Relaxed structures from a DFT study of an SnS-type monolayer of SnS; at +2% biaxial strain

They can include metastable forms, forms that only their symmetry keeps from distorting, and reference structures, such as a clean host or a free molecule. Many lattices were held, and may come from another functional.

A free-standing sheet (2 S and 2 Sn atoms), relaxed in r2SCAN+rVV10:
4
Lattice="4.4226 0 0 0 4.044 0 0 0 17" pbc="T T F"
Sn 2.412 2.022 7.123
S 0.201 0 7.357
S 2.412 2.022 9.643
Sn 0.201 0 9.877

A free-standing sheet (2 S and 2 Sn atoms), relaxed in r2SCAN+rVV10:
4
Lattice="4.4226 0 0 0 4.044 0 0 0 17" pbc="T T F"
Sn 2.656 2.022 7.025
S 4.379 0 7.415
S 2.168 2.022 9.543
Sn 0.446 0 9.934

A free-standing sheet (2 S and 2 Sn atoms), relaxed in r2SCAN+rVV10:
4
Lattice="4.4226 0 0 0 4.044 0 0 0 17" pbc="T T F"
Sn 2.023 2.022 7.032
S 0.247 0 7.427
S 2.366 2.022 9.573
Sn 0.59 0 9.968

A free-standing sheet (2 S and 2 Sn atoms), relaxed in r2SCAN+rVV10:
4
Lattice="4.4226 0 0 0 4.044 0 0 0 17" pbc="T T F"
Sn 2.412 2.188 7.095
S 0.201 3.878 7.392
S 2.412 1.856 9.608
Sn 0.201 0.166 9.905

A free-standing sheet (2 S and 2 Sn atoms), relaxed in r2SCAN+rVV10 while held at one point of the path of reversal:
4
Lattice="4.4226 0 0 0 4.044 0 0 0 17" pbc="T T F"
Sn 2.022 2.021 7.011
S 0.248 0.001 7.406
S 2.366 2.023 9.552
Sn 0.591 4.044 9.948

A free-standing sheet (2 S and 2 Sn atoms), relaxed in r2SCAN with the lattice free:
4
Lattice="4.4848 0 0 0 3.9464 0 0 0 17" pbc="T T F"
Sn 2.702 1.973 7.029
S 4.433 0 7.445
S 2.191 1.973 9.555
Sn 0.46 0 9.971

A free-standing sheet (2 S and 2 Sn atoms), relaxed in r2SCAN:
4
Lattice="4.5745 0 0 0 4.0254 0 0 0 17" pbc="T T F"
Sn 2.495 2.013 7.151
S 0.208 0 7.341
S 2.495 2.013 9.659
Sn 0.208 0 9.849

A free-standing sheet (2 S and 2 Sn atoms), relaxed in r2SCAN:
4
Lattice="4.5745 0 0 0 4.0254 0 0 0 17" pbc="T T F"
Sn 2.782 2.013 7.032
S 4.495 0 7.419
S 2.208 2.013 9.539
Sn 0.496 4.025 9.926

A free-standing sheet (2 S and 2 Sn atoms), relaxed in r2SCAN:
4
Lattice="4.5745 0 0 0 4.0254 0 0 0 17" pbc="T T F"
Sn 2.029 2.013 7.027
S 0.281 0 7.429
S 2.422 2.013 9.571
Sn 0.675 0 9.973

A free-standing sheet (2 S and 2 Sn atoms), relaxed in r2SCAN:
4
Lattice="4.5745 0 0 0 4.0254 0 0 0 17" pbc="T T F"
Sn 2.495 2.202 7.121
S 0.208 3.836 7.383
S 2.495 1.824 9.617
Sn 0.208 0.189 9.879

A free-standing sheet (2 S and 2 Sn atoms), relaxed in r2SCAN while held at one point of the path of reversal:
4
Lattice="4.5745 0 0 0 4.0254 0 0 0 17" pbc="T T F"
Sn 2.029 2.012 7.006
S 0.281 0 7.408
S 2.422 2.013 9.55
Sn 0.674 0 9.953

A free-standing sheet (2 S and 2 Sn atoms), relaxed in PBEsol:
4
Lattice="4.1697 0 0 0 4.1256 0 0 0 17" pbc="T T F"
Sn 2.399 2.059 7.095
S 0.065 0.002 7.32
S 2.15 2.064 9.638
Sn 0.314 0 9.863

A free-standing sheet (2 S and 2 Sn atoms), relaxed in PBEsol:
4
Lattice="4.1697 0 0 0 4.1256 0 0 0 17" pbc="T T F"
Sn 2.273 2.063 7.14
S 0.19 0 7.317
S 2.274 2.063 9.683
Sn 0.19 0 9.86

A free-standing sheet (2 S and 2 Sn atoms), relaxed in PBEsol:
4
Lattice="4.1697 0 0 0 4.1256 0 0 0 17" pbc="T T F"
Sn 2.274 2.174 7.122
S 0.19 4.014 7.336
S 2.274 1.952 9.664
Sn 0.19 0.111 9.878

A free-standing sheet (2 S and 2 Sn atoms), relaxed in PBEsol while held at one point of the path of reversal:
4
Lattice="4.1697 0 0 0 4.1256 0 0 0 17" pbc="T T F"
Sn 2.275 2.172 7.101
S 0.19 4.015 7.315
S 2.274 1.953 9.643
Sn 0.189 0.111 9.857

A free-standing sheet (2 S and 2 Sn atoms), relaxed in LDA:
4
Lattice="4.1084 0 0 0 4.0813 0 0 0 17" pbc="T T F"
Sn 2.349 2.036 7.088
S 0.079 0.003 7.339
S 2.133 2.043 9.62
Sn 0.294 0 9.87

A free-standing sheet (2 S and 2 Sn atoms), relaxed in LDA:
4
Lattice="4.1084 0 0 0 4.0813 0 0 0 17" pbc="T T F"
Sn 2.239 2.041 7.129
S 0.187 0 7.338
S 2.241 2.041 9.662
Sn 0.189 0 9.871

A free-standing sheet (2 S and 2 Sn atoms), relaxed in LDA:
4
Lattice="4.1084 0 0 0 4.0813 0 0 0 17" pbc="T T F"
Sn 2.241 2.139 7.112
S 0.187 3.983 7.356
S 2.241 1.942 9.644
Sn 0.187 0.098 9.888

A free-standing sheet (2 S and 2 Sn atoms), relaxed in LDA while held at one point of the path of reversal:
4
Lattice="4.1084 0 0 0 4.0813 0 0 0 17" pbc="T T F"
Sn 2.24 2.139 7.092
S 0.187 3.984 7.335
S 2.241 1.943 9.624
Sn 0.188 0.097 9.867
